Relaxed structures from a DFT study of an O vacancy near the interface of amorphous HfO2 on amorphous SiO2

They can include metastable forms and reference structures, such as a clean host or a free molecule. Learned potentials proposed many of the starting structures, and made any amorphous part.

A periodic cell (Hf40O149Si35, charge +2), relaxed in r2SCAN:
224
Lattice="11 0 0 0 11 0 0 0 24.3671" pbc="T T T"
O 7.031 3.674 0.099
Si 7.996 2.364 0.209
Hf 8.023 7.358 0.169
Hf 3.331 10.79 0.212
O 1.22 3.305 0.571
O 0.93 8.709 0.811
Hf 4.341 7.606 0.862
O 7.013 1.267 0.975
O 9.307 2.766 1.131
Hf 10.572 4.59 1.159
O 1.662 0.37 1.321
O 6.239 8.042 1.256
O 8.705 5.795 1.481
O 8.982 8.682 1.485
Hf 7.222 10.072 1.505
Hf 10.847 10.511 1.54
O 4.034 0.938 1.84
O 3.51 9.338 1.823
Hf 2.358 2.208 2.019
O 8.952 0.119 2.063
O 0.636 5.846 2.303
O 3.398 6.728 2.422
O 4.146 3.417 2.527
Hf 5.665 1.968 2.684
O 7.334 3.071 3.002
O 5.797 10.825 2.962
O 0.016 1.161 3.11
Hf 1.516 7.649 3.089
O 0.147 9.201 3.116
Hf 9.157 1.874 3.177
Hf 7.899 5.019 3.204
O 9.772 4.128 3.267
O 1.381 3.379 3.381
O 7.466 9.194 3.395
Hf 9.263 8.391 3.486
Hf 3.699 10.476 3.459
Hf 4.022 5.179 3.621
O 5.973 5.591 3.608
O 2.522 1.031 3.841
Hf 0.365 4.935 4.349
O 8.313 6.73 4.344
O 2.769 8.718 4.348
O 10.883 7.098 4.382
O 8.125 0.628 4.468
O 5.41 1.693 4.647
O 2.16 5.93 4.577
Hf 1.053 1.851 4.949
Hf 6.573 10.198 4.908
O 9.923 2.341 5.217
O 3.965 3.941 5.314
O 4.559 10.272 5.276
O 7.582 4.492 5.474
O 4.413 6.369 5.474
O 6.052 8.26 5.51
O 9.252 9.178 5.452
Hf 6.495 6.295 5.675
O 1.308 3.77 5.852
Hf 4.001 8.414 6.041
O 10.174 5.272 6.055
O 0.221 0.271 6.159
Hf 9.128 0.368 6.196
Hf 9.838 7.301 6.182
Hf 4.473 2.249 6.293
O 2.517 1.646 6.444
Hf 2.79 5.185 6.482
Hf 8.996 3.637 6.586
O 7.166 10.739 6.768
O 8.035 6.886 7.014
O 8.259 1.89 7.186
O 0.34 8.102 7.191
O 2.501 9.537 7.246
O 3.242 6.991 7.485
O 5.865 2.99 7.626
O 4.68 0.712 7.827
Hf 0.589 10.112 7.798
O 3.374 3.679 7.928
O 1.245 5.485 7.906
O 5.816 5.878 7.939
O 4.927 8.958 7.926
O 10.858 3.025 7.964
Hf 1.711 2.446 8.16
O 9.674 10.705 8.24
Hf 6.673 1.085 8.301
O 8.77 4.338 8.552
Hf 1.64 7.368 8.707
Hf 3.6 10.299 8.749
O 1.817 0.521 8.829
Hf 7.746 6.142 8.841
Hf 10.819 4.717 9.173
O 9.775 6.559 9.224
Hf 4.829 7.396 9.201
Hf 4.993 4.027 9.279
O 0.48 8.903 9.569
O 6.928 10.496 9.609
O 8.132 1.777 9.715
O 3.083 8.454 9.674
O 6.878 7.636 9.779
O 3.807 5.761 9.898
O 5.459 2.116 9.999
O 1.468 3.48 10.082
Hf 9.127 0.054 10.158
O 6.721 4.751 10.163
O 1.046 6.205 10.391
Hf 8.113 3.42 10.725
O 9.004 9.114 10.822
O 10.645 0.953 10.903
O 10.026 3.875 10.922
Hf 10.444 7.679 10.894
O 4.033 10.719 10.98
O 5.035 8.314 11.137
Hf 6.982 9.219 11.113
O 3.926 3.677 11.213
Hf 2.566 5.149 11.49
Hf 4.325 1.747 11.612
Hf 0.421 2.548 11.693
O 9.052 6.529 11.924
O 7.772 0.042 12.001
Si 4.194 9.415 11.985
O 2.339 1.625 12.27
O 7.891 2.632 12.477
O 0.52 7.771 12.526
O 1.089 4.282 12.863
O 2.968 9.012 12.905
Si 7.267 1.233 13.002
O 5.646 1.481 12.958
O 3.414 6.063 13.004
O 7.368 8.163 13.002
O 5.478 9.764 13.017
Si 8.511 7.01 13.351
O 0.265 1.969 13.612
Si 1.735 1.36 13.812
Si 0.207 7.491 14.081
Si 6.214 8.71 14.067
O 9.628 4.155 14.193
O 7.746 5.904 14.23
O 1.617 10.818 14.152
Si 0.244 4.445 14.33
O 5.296 7.439 14.314
O 9.61 7.775 14.264
Si 4.298 6.137 14.355
Si 2.323 9.405 14.36
O 7.704 0.896 14.511
O 5.068 4.712 14.53
O 0.497 6.01 14.588
O 2.785 2.08 14.786
O 1.185 8.439 14.927
Si 8.435 4.742 15.149
O 7.03 9.453 15.228
O 3.512 9.472 15.448
O 0.672 3.751 15.716
O 7.211 3.805 15.681
O 3.492 6.375 15.746
Si 7.744 10.866 15.741
Si 5.597 3.955 15.887
O 4.923 2.497 16.123
Si 3.389 2.02 16.303
O 9.251 10.818 16.342
O 9.191 5.37 16.425
O 3.132 0.559 16.91
O 0.332 1.39 16.867
O 6.842 0.343 16.981
Si 3.426 9.987 16.997
Si 0.886 2.923 17.084
O 5.077 4.839 17.156
Si 4.235 6.237 17.195
O 2.499 2.966 17.268
O 5.365 7.372 17.419
Si 10.054 0.617 17.521
O 4.826 9.863 17.699
O 2.431 9.069 17.875
Si 8.972 5.702 17.991
O 7.671 6.58 18.171
Si 6.228 10.425 18.152
O 9.176 1.781 18.269
O 0.159 3.474 18.429
O 3.136 6.499 18.35
O 10.242 6.52 18.542
O 7.09 9.086 18.47
Si 6.504 7.571 18.557
O 10.463 10.582 18.698
O 8.715 4.33 18.798
Si 2.634 7.913 19.014
Si 9.704 3.096 19.078
O 6.034 0.315 19.461
O 1.242 7.67 19.738
Si 10.717 7.231 19.905
O 5.96 7.197 20.041
O 3.68 8.413 20.163
Si 9.913 10.181 20.177
O 9.872 8.57 20.266
O 8.436 10.763 20.442
Si 7.044 0.532 20.682
O 9.706 2.877 20.701
O 7.235 2.116 20.832
O 10.56 6.17 21.131
Si 4.754 7.581 21.058
O 10.875 10.842 21.305
Si 8.39 2.873 21.662
O 3.977 6.285 21.652
O 6.339 10.968 22.012
O 7.838 4.34 22.055
O 5.417 8.491 22.255
Si 0.38 0.323 22.749
O 0.958 1.856 22.663
O 2.583 4.128 22.737
O 5.205 4.222 22.668
Si 10.647 6.572 22.696
Si 3.88 5.153 22.828
O 0.981 7.54 22.771
Si 6.149 9.736 23
O 8.572 2.053 23.077
O 1.683 10.284 23.102
Si 6.685 4.625 23.174
O 9.381 7.424 23.155
Si 1.964 2.833 23.499
O 6.738 6.152 23.628
O 10.746 5.313 23.724
Si 1.583 8.679 23.699
O 3.2 8.627 23.845
O 7.505 9.345 23.809
O 10.422 0.021 23.991
O 3.114 1.858 24.118
O 3.908 5.932 24.241
O 5.275 10.294 24.272

A periodic cell (Hf40O149Si35, charge +1, net moment 1 μB), relaxed in r2SCAN:
224
Lattice="11 0 0 0 11 0 0 0 24.3671" pbc="T T T"
O 7.016 3.696 0.09
Si 7.969 2.376 0.208
Hf 8.03 7.373 0.168
Hf 3.332 10.793 0.217
O 1.209 3.278 0.573
O 0.898 8.71 0.765
Hf 4.342 7.617 0.878
O 6.985 1.276 0.959
O 9.289 2.784 1.109
Hf 10.566 4.593 1.144
O 1.654 0.317 1.297
O 6.248 8.045 1.256
O 8.701 5.804 1.461
O 8.991 8.709 1.473
Hf 7.213 10.09 1.507
Hf 10.822 10.492 1.498
O 3.506 9.332 1.836
O 3.985 0.937 1.873
O 8.949 0.144 2.039
Hf 2.253 2.147 2.075
O 0.633 5.853 2.272
O 3.393 6.728 2.418
O 4.12 3.405 2.538
Hf 5.636 1.983 2.699
O 0.072 1.268 2.979
O 7.335 3.06 2.984
O 5.791 10.837 2.96
Hf 1.532 7.651 3.104
O 0.151 9.212 3.095
Hf 9.185 1.891 3.156
O 9.764 4.132 3.244
Hf 7.878 5.019 3.184
O 1.408 3.411 3.402
O 7.476 9.21 3.386
Hf 9.271 8.393 3.48
Hf 3.685 10.477 3.482
Hf 3.994 5.163 3.627
O 5.953 5.579 3.588
O 2.496 1.019 3.913
Hf 0.364 4.955 4.316
O 8.304 6.727 4.314
O 8.157 0.626 4.448
O 10.872 7.107 4.359
O 2.766 8.73 4.353
O 2.15 5.972 4.555
O 5.405 1.706 4.662
Hf 6.581 10.207 4.906
Hf 1.076 1.908 5.053
O 9.957 2.338 5.2
O 3.928 3.932 5.313
O 4.571 10.276 5.277
O 7.563 4.484 5.431
O 9.269 9.163 5.442
O 4.411 6.362 5.474
O 6.062 8.262 5.496
Hf 6.481 6.303 5.668
O 1.279 3.844 5.811
O 10.161 5.268 6.016
O 0.24 0.229 6.084
Hf 4 8.414 6.058
Hf 9.158 0.362 6.176
Hf 9.841 7.285 6.174
Hf 4.474 2.266 6.322
Hf 8.971 3.657 6.534
Hf 2.748 5.176 6.502
O 2.499 1.701 6.558
O 7.199 10.732 6.755
O 8.039 6.868 6.996
O 8.282 1.893 7.135
O 0.376 8.034 7.166
O 2.542 9.553 7.199
O 3.222 6.993 7.474
O 5.882 2.995 7.612
Hf 0.608 10.045 7.709
O 4.73 0.725 7.856
O 3.393 3.729 7.923
O 1.227 5.473 7.944
O 5.811 5.879 7.928
O 4.932 8.959 7.918
O 0.035 2.945 8.077
O 9.708 10.67 8.195
Hf 6.736 1.087 8.296
Hf 1.883 2.335 8.437
O 8.784 4.312 8.469
O 1.752 0.358 8.837
Hf 7.779 6.138 8.847
Hf 1.653 7.332 8.751
Hf 3.595 10.322 8.774
Hf 10.818 4.637 9.201
Hf 4.845 7.406 9.191
Hf 5.019 4.07 9.25
O 9.771 6.511 9.255
O 0.458 8.854 9.538
O 8.301 1.706 9.628
O 6.936 10.505 9.6
O 6.902 7.667 9.726
O 3.095 8.466 9.666
O 3.771 5.798 9.887
Hf 9.236 0.013 10.136
O 5.842 2.306 10.102
O 1.431 3.551 10.243
O 6.747 4.838 10.15
O 1.046 6.205 10.436
Hf 7.942 3.3 10.682
O 9.017 9.082 10.814
O 10.729 0.919 10.927
O 9.889 3.801 10.912
Hf 10.455 7.649 10.907
O 4.038 10.662 10.98
O 5.068 8.279 11.141
Hf 7.007 9.225 11.09
O 3.988 3.717 11.157
Hf 4.282 1.756 11.424
Hf 2.56 5.115 11.476
Hf 0.312 2.583 11.772
O 7.809 0.017 11.986
O 9.091 6.525 11.976
Si 4.217 9.374 11.988
O 2.361 1.733 12.269
O 7.84 2.599 12.484
O 0.507 7.82 12.553
O 5.582 1.385 12.812
O 1.047 4.298 12.918
O 3.003 8.93 12.915
Si 7.195 1.187 12.954
O 3.406 6.014 13.017
O 7.372 8.149 13.001
O 5.483 9.737 13.031
Si 8.522 7.018 13.379
O 0.279 1.921 13.659
Si 1.793 1.399 13.794
Si 0.195 7.544 14.105
Si 6.213 8.677 14.065
O 1.778 10.846 14.101
O 9.633 4.153 14.235
O 7.754 5.913 14.264
O 5.302 7.401 14.316
O 9.597 7.81 14.304
Si 2.371 9.395 14.349
Si 0.242 4.497 14.377
Si 4.293 6.108 14.356
O 7.582 0.868 14.488
O 5.07 4.689 14.554
O 0.48 6.065 14.633
O 2.776 2.149 14.814
O 1.174 8.509 14.936
Si 8.429 4.741 15.172
O 7.016 9.413 15.246
O 3.542 9.42 15.465
O 7.21 3.802 15.714
O 3.486 6.357 15.749
Si 7.691 10.856 15.722
O 0.681 3.799 15.761
Si 5.595 3.946 15.914
O 4.92 2.492 16.172
Si 3.38 2.021 16.317
O 9.207 10.859 16.311
O 9.184 5.366 16.452
O 3.115 0.539 16.871
O 0.301 1.407 16.865
O 6.799 0.324 16.976
Si 3.416 9.972 16.995
Si 0.878 2.929 17.102
O 5.075 4.842 17.179
Si 4.227 6.236 17.196
O 2.488 2.938 17.313
O 5.35 7.38 17.42
Si 10.012 0.638 17.5
O 4.786 9.866 17.761
O 2.405 9.065 17.872
Si 8.959 5.71 18.008
O 7.653 6.583 18.184
Si 6.204 10.424 18.166
O 9.145 1.802 18.264
O 3.127 6.502 18.353
O 0.149 3.471 18.451
O 10.226 6.54 18.544
O 7.069 9.088 18.487
Si 6.484 7.573 18.564
O 10.411 10.59 18.67
O 8.71 4.346 18.831
Si 2.62 7.915 19.013
Si 9.69 3.101 19.089
O 6.031 0.328 19.467
O 1.23 7.673 19.74
Si 10.703 7.245 19.908
O 5.936 7.193 20.045
O 3.662 8.419 20.165
Si 9.9 10.198 20.164
O 9.863 8.588 20.265
O 8.427 10.778 20.463
Si 7.033 0.545 20.694
O 9.695 2.865 20.708
O 7.218 2.13 20.832
O 10.54 6.181 21.127
Si 4.734 7.589 21.064
O 10.891 10.863 21.264
Si 8.377 2.876 21.665
O 3.953 6.297 21.659
O 7.841 4.351 22.049
O 6.32 10.982 22.019
O 5.407 8.507 22.247
O 0.962 1.863 22.646
O 5.209 4.245 22.648
Si 0.393 0.328 22.719
Si 10.656 6.579 22.693
O 1.002 7.533 22.742
O 2.589 4.127 22.76
Si 3.878 5.162 22.837
Si 6.145 9.742 23.005
O 8.543 2.054 23.075
O 1.69 10.283 23.067
Si 6.686 4.647 23.163
O 9.404 7.442 23.166
Si 1.972 2.819 23.508
O 6.751 6.177 23.601
O 10.754 5.31 23.705
Si 1.585 8.682 23.675
O 3.199 8.632 23.849
O 7.507 9.353 23.798
O 10.421 0.022 23.948
O 3.117 1.823 24.086
O 3.925 5.943 24.246
O 5.281 10.285 24.289

A periodic cell (Hf40O149Si35, charge +2), relaxed in r2SCAN:
224
Lattice="11 0 0 0 11 0 0 0 24.3671" pbc="T T T"
O 7.004 3.678 0.085
Hf 8.017 7.373 0.13
Si 7.979 2.369 0.184
Hf 3.26 10.752 0.277
O 0.753 8.667 0.529
O 1.161 3.29 0.587
O 7.025 1.242 0.949
Hf 4.308 7.598 0.943
O 9.294 2.812 1.075
Hf 10.591 4.66 1.163
O 1.553 0.259 1.345
O 6.223 8.042 1.267
Hf 10.776 10.294 1.302
O 8.706 5.778 1.37
O 9.003 8.691 1.465
Hf 7.257 10.087 1.524
O 3.945 0.883 1.899
O 3.397 9.28 1.925
O 9.057 0.152 2.018
Hf 2.21 2.14 2.078
O 0.58 5.959 2.361
O 4.174 3.352 2.508
O 3.387 6.693 2.505
Hf 5.652 1.944 2.676
O 0.21 1.634 2.999
O 7.373 2.991 2.954
Hf 7.84 4.968 3.046
O 0.196 9.124 3.015
O 5.8 10.796 2.958
Hf 9.248 1.914 3.105
O 9.785 4.174 3.237
Hf 1.623 7.656 3.27
O 1.643 3.626 3.411
O 7.569 9.252 3.387
O 5.912 5.489 3.49
Hf 9.324 8.339 3.517
Hf 3.71 10.488 3.545
Hf 3.937 5.044 3.649
O 2.587 1.087 3.985
O 8.257 6.673 4.15
O 8.217 0.646 4.431
Hf 0.334 5.048 4.373
O 2.788 8.787 4.504
O 10.905 7.16 4.554
O 5.448 1.679 4.652
O 2.172 6.028 4.678
Hf 6.657 10.222 4.908
Hf 1.081 2.067 4.953
O 9.946 2.412 5.234
O 7.519 4.444 5.331
O 4.641 10.294 5.336
O 3.837 3.839 5.353
O 6.13 8.268 5.414
O 0.253 0.209 5.531
O 4.525 6.27 5.528
Hf 6.59 6.304 5.509
O 9.227 9.082 5.468
O 1.242 3.904 5.853
O 10.098 5.304 6.055
Hf 4.15 8.362 6.122
Hf 9.225 0.424 6.154
Hf 4.434 2.15 6.291
Hf 9.914 7.377 6.382
Hf 8.898 3.695 6.483
Hf 2.781 5.172 6.564
O 2.267 1.528 6.665
O 7.331 10.698 6.777
O 8.019 6.779 6.991
O 8.367 1.902 7.239
O 0.426 8.451 7.151
Hf 1.171 10.544 7.157
O 2.772 9.436 7.356
O 5.873 2.945 7.458
O 3.316 6.947 7.527
O 1.182 5.718 7.827
O 4.663 0.785 7.865
O 5.082 8.833 7.917
O 10.304 10.88 7.922
O 3.398 3.654 8.044
O 5.866 5.749 8.149
O 0.204 2.984 8.168
Hf 6.739 1.038 8.326
O 8.898 4.295 8.473
Hf 1.941 2.345 8.648
Hf 1.665 7.646 8.583
O 2.041 0.369 8.925
Hf 7.811 6.103 8.938
O 9.844 6.666 9.049
Hf 10.884 4.749 9.122
Hf 3.946 10.297 9.073
Hf 5.25 4.014 9.248
Hf 4.928 7.381 9.259
O 6.12 10.496 9.579
O 8.51 1.073 9.713
O 6.967 7.698 9.716
O 3.158 8.399 9.7
O 0.429 9.06 9.754
O 6.258 2.353 9.876
Hf 10.151 10.807 9.89
O 3.905 5.748 9.95
O 6.984 4.707 10.232
O 1.555 3.718 10.339
O 1.077 6.333 10.282
Hf 8.134 2.972 10.491
O 0.174 1.153 10.824
O 9.989 3.86 10.849
Hf 10.424 7.662 10.838
O 9.075 9.305 10.781
Hf 7.028 9.412 10.963
O 3.782 10.604 11.117
O 4.147 3.688 11.179
O 5.127 8.378 11.211
Hf 2.571 5.281 11.271
O 8.868 6.62 11.691
Hf 0.348 2.772 11.913
Si 4.121 9.371 12.069
O 7.225 10.945 12.178
O 2.457 2.087 12.44
O 8.075 2.429 12.371
O 0.438 7.439 12.516
O 7.199 8.173 12.896
O 2.899 8.634 12.886
Si 7.144 1.275 13.05
Hf 4.164 3.094 13.019
O 5.629 1.909 13.131
O 0.99 4.38 13.119
O 3.529 5.559 13.085
Si 8.323 6.987 13.147
O 5.125 9.726 13.354
O 0.307 1.789 13.702
Si 1.843 1.386 13.801
O 2.151 10.852 13.948
O 7.652 5.768 13.987
Si 0.039 7.5 14.069
O 9.427 7.693 14.109
Si 6.117 8.666 14.057
O 5.341 7.253 14.343
Si 2.295 9.289 14.256
O 9.655 4.204 14.438
Si 4.337 5.994 14.422
O 7.6 0.927 14.563
O 5.011 4.436 14.631
Si 0.246 4.602 14.574
O 0.856 8.732 14.705
O 2.922 2.186 14.81
O 0.432 6.173 14.893
Si 8.349 4.856 15.148
O 7.024 9.374 15.193
O 3.311 9.102 15.501
O 7.232 3.814 15.748
Si 7.706 10.8 15.702
O 3.556 6.207 15.819
O 0.754 3.807 15.883
Si 5.654 3.802 16.067
O 9.241 10.773 16.246
O 5.004 2.335 16.27
Si 3.448 1.893 16.369
O 8.84 5.766 16.382
O 3.134 0.38 16.723
O 0.342 1.329 16.818
O 6.847 0.223 16.998
Si 3.378 9.806 16.956
Si 0.927 2.825 17.157
O 5.066 4.699 17.271
Si 4.303 6.152 17.279
Si 10.043 0.541 17.44
O 2.546 2.78 17.358
O 5.536 7.178 17.439
O 4.822 9.698 17.591
Si 8.94 5.726 17.995
O 2.385 9.052 17.972
Si 6.192 10.297 18.132
O 9.183 1.692 18.218
O 3.225 6.519 18.411
O 0.234 3.307 18.533
O 8.793 4.213 18.509
O 10.285 6.456 18.483
O 7.077 8.994 18.509
O 10.428 10.484 18.602
O 7.733 6.487 18.677
Si 6.517 7.487 18.703
Si 9.705 3.006 19.027
Si 2.617 7.891 19.092
O 5.96 0.184 19.442
O 1.228 7.54 19.748
Si 10.686 7.166 19.879
O 5.82 7.2 20.125
Si 9.895 10.14 20.102
O 9.87 8.53 20.216
O 3.587 8.444 20.276
O 8.413 10.718 20.39
Si 6.998 0.451 20.644
O 9.604 2.871 20.645
O 7.167 2.043 20.766
O 10.466 6.122 21.105
Si 4.654 7.595 21.167
O 10.895 10.853 21.168
Si 8.294 2.831 21.612
O 3.872 6.299 21.739
O 7.74 4.298 21.989
O 6.313 10.92 21.995
O 5.357 8.482 22.343
Si 0.401 0.32 22.624
O 0.952 1.863 22.609
O 1.017 7.524 22.573
O 5.156 4.235 22.688
Si 10.656 6.581 22.653
O 2.554 4.113 22.803
Si 3.831 5.15 22.902
O 8.5 2.039 23.034
Si 6.097 9.745 23.048
O 1.711 10.287 22.979
O 9.407 7.451 23.143
Si 6.65 4.624 23.157
Si 1.919 2.808 23.531
Si 1.578 8.667 23.529
O 6.753 6.157 23.578
O 10.81 5.365 23.718
O 10.397 0.003 23.823
O 7.475 9.367 23.827
O 3.16 8.612 23.893
O 3.026 1.802 24.173
O 3.901 5.924 24.316
O 5.218 10.311 24.304

A periodic cell (Hf40O149Si35, charge +2), relaxed in HSE06:
224
Lattice="11 0 0 0 11 0 0 0 24.3671" pbc="T T T"
O 7.018 3.656 0.095
Si 7.99 2.357 0.209
Hf 8.007 7.348 0.164
Hf 3.326 10.796 0.21
O 1.215 3.314 0.565
O 0.911 8.752 0.775
Hf 4.322 7.61 0.851
O 7.019 1.262 0.988
O 9.3 2.765 1.127
Hf 10.561 4.597 1.155
O 6.219 8.041 1.238
O 1.666 0.389 1.324
O 8.7 5.786 1.488
O 8.948 8.662 1.486
Hf 7.221 10.061 1.506
Hf 10.861 10.515 1.529
O 4.04 0.943 1.837
O 3.51 9.348 1.814
Hf 2.376 2.225 2.007
O 8.958 0.102 2.054
O 0.63 5.839 2.31
O 3.395 6.727 2.42
O 4.151 3.423 2.534
Hf 5.666 1.965 2.691
O 7.334 3.067 3.009
O 5.794 10.824 2.965
O -0.001 1.128 3.135
Hf 1.519 7.632 3.117
O 0.144 9.176 3.089
Hf 9.153 1.859 3.169
Hf 7.903 5.009 3.218
O 9.772 4.119 3.262
O 1.363 3.362 3.37
O 7.459 9.192 3.395
Hf 9.26 8.394 3.483
Hf 3.696 10.479 3.453
Hf 4.031 5.187 3.628
O 5.981 5.594 3.621
O 2.524 1.039 3.829
Hf 0.364 4.927 4.339
O 8.316 6.735 4.349
O 2.77 8.72 4.347
O 10.883 7.095 4.384
O 8.123 0.622 4.464
O 5.396 1.688 4.649
O 2.16 5.928 4.572
Hf 1.046 1.844 4.935
Hf 6.571 10.195 4.907
O 9.915 2.337 5.216
O 3.965 3.947 5.317
O 4.557 10.26 5.265
O 9.254 9.171 5.447
O 7.592 4.499 5.474
O 4.413 6.369 5.474
O 6.049 8.26 5.522
Hf 6.501 6.299 5.675
O 1.307 3.772 5.838
O 10.174 5.269 6.042
Hf 4.003 8.414 6.045
O 0.214 0.276 6.162
Hf 9.121 0.376 6.197
Hf 9.831 7.295 6.174
Hf 4.463 2.249 6.294
O 2.508 1.651 6.441
Hf 2.785 5.181 6.481
Hf 9.005 3.638 6.589
O 7.167 10.749 6.762
O 8.038 6.873 7.02
O 8.253 1.896 7.185
O 0.323 8.102 7.191
O 2.489 9.513 7.261
O 3.248 6.981 7.486
O 5.853 2.982 7.629
O 4.673 0.708 7.827
Hf 0.578 10.11 7.791
O 3.367 3.676 7.927
O 1.242 5.495 7.901
O 4.916 8.96 7.927
O 10.862 3.039 7.959
O 5.819 5.877 7.953
Hf 1.706 2.442 8.156
O 9.676 10.715 8.241
Hf 6.666 1.085 8.301
O 8.779 4.344 8.554
Hf 1.641 7.377 8.692
O 1.812 0.516 8.819
Hf 7.745 6.137 8.849
Hf 3.589 10.294 8.753
Hf 10.827 4.723 9.179
O 9.773 6.554 9.241
Hf 4.827 7.396 9.203
Hf 4.99 4.025 9.282
O 0.482 8.9 9.563
O 6.943 10.495 9.61
O 8.121 1.776 9.712
O 3.085 8.451 9.674
O 6.87 7.631 9.782
O 3.821 5.759 9.909
O 5.44 2.116 10
O 1.463 3.478 10.078
Hf 9.124 0.059 10.16
O 6.727 4.737 10.161
O 1.058 6.212 10.384
Hf 8.123 3.415 10.724
O 9.01 9.118 10.818
O 10.63 0.973 10.916
O 10.031 3.877 10.922
Hf 10.45 7.682 10.893
O 4.026 10.726 10.989
O 5.035 8.332 11.132
Hf 6.99 9.214 11.111
O 3.918 3.677 11.215
Hf 2.577 5.162 11.498
Hf 4.325 1.752 11.622
Hf 0.429 2.557 11.699
O 9.053 6.539 11.922
O 7.776 0.036 11.999
Si 4.197 9.423 11.991
O 2.341 1.634 12.291
O 7.905 2.621 12.47
O 0.523 7.757 12.528
O 5.662 1.48 12.948
O 1.093 4.291 12.865
O 2.971 9.027 12.912
Si 7.277 1.229 12.998
O 3.434 6.061 13.014
O 7.368 8.157 12.999
O 5.484 9.762 13.018
Si 8.515 7.009 13.349
O 0.274 2.003 13.628
Si 1.727 1.36 13.825
Si 0.205 7.483 14.08
Si 6.224 8.712 14.066
O 1.567 10.813 14.121
O 9.631 4.151 14.216
O 7.757 5.899 14.223
Si 0.248 4.436 14.336
O 5.304 7.449 14.327
O 9.612 7.774 14.259
Si 4.312 6.143 14.366
Si 2.298 9.419 14.354
O 7.717 0.893 14.504
O 5.08 4.721 14.543
O 0.49 6.004 14.589
O 2.786 2.032 14.815
O 1.18 8.435 14.922
Si 8.438 4.75 15.159
O 7.051 9.456 15.215
O 3.471 9.52 15.448
O 0.684 3.76 15.728
O 7.213 3.818 15.693
Si 7.765 10.865 15.732
O 3.511 6.379 15.755
Si 5.601 3.958 15.897
O 4.923 2.502 16.124
Si 3.397 2.017 16.328
O 9.272 10.828 16.33
O 9.181 5.395 16.43
O 0.345 1.398 16.868
O 6.867 0.329 16.976
O 3.154 0.574 16.976
Si 3.426 9.998 17.005
Si 0.896 2.928 17.093
O 5.072 4.828 17.168
Si 4.244 6.23 17.205
O 2.506 2.976 17.275
O 5.383 7.346 17.441
Si 10.067 0.624 17.515
O 4.853 9.838 17.643
O 2.447 9.078 17.892
Si 8.985 5.707 17.999
Si 6.236 10.409 18.134
O 7.687 6.578 18.212
O 9.191 1.786 18.259
O 0.172 3.466 18.442
O 3.14 6.503 18.35
O 10.255 6.523 18.545
O 7.091 9.076 18.475
Si 6.514 7.563 18.577
O 10.473 10.592 18.691
O 8.735 4.328 18.788
Si 2.643 7.912 19.019
Si 9.712 3.093 19.079
O 6.029 0.302 19.438
O 1.253 7.666 19.738
Si 10.727 7.237 19.906
O 5.97 7.2 20.06
O 3.689 8.405 20.168
Si 9.92 10.19 20.165
O 9.893 8.582 20.258
O 8.437 10.76 20.414
Si 7.039 0.511 20.66
O 9.686 2.87 20.698
O 7.222 2.091 20.83
O 10.56 6.184 21.132
Si 4.755 7.571 21.065
O 10.867 10.861 21.298
O 3.979 6.272 21.642
Si 8.371 2.855 21.657
O 7.813 4.317 22.048
O 6.338 10.927 21.978
O 5.404 8.47 22.274
O 0.967 1.869 22.649
Si 0.385 0.341 22.736
O 2.579 4.132 22.734
O 5.191 4.211 22.674
Si 10.638 6.588 22.695
Si 3.875 5.151 22.823
O 0.964 7.565 22.76
Si 6.14 9.725 22.995
O 8.556 2.046 23.076
O 1.69 10.305 23.077
Si 6.672 4.606 23.173
O 9.364 7.423 23.151
Si 1.96 2.842 23.497
O 6.735 6.127 23.632
O 10.746 5.339 23.73
Si 1.571 8.706 23.675
O 3.182 8.642 23.843
O 7.489 9.338 23.811
O 10.441 0.045 23.985
O 3.106 1.874 24.13
O 3.898 5.94 24.228
O 5.263 10.309 24.246
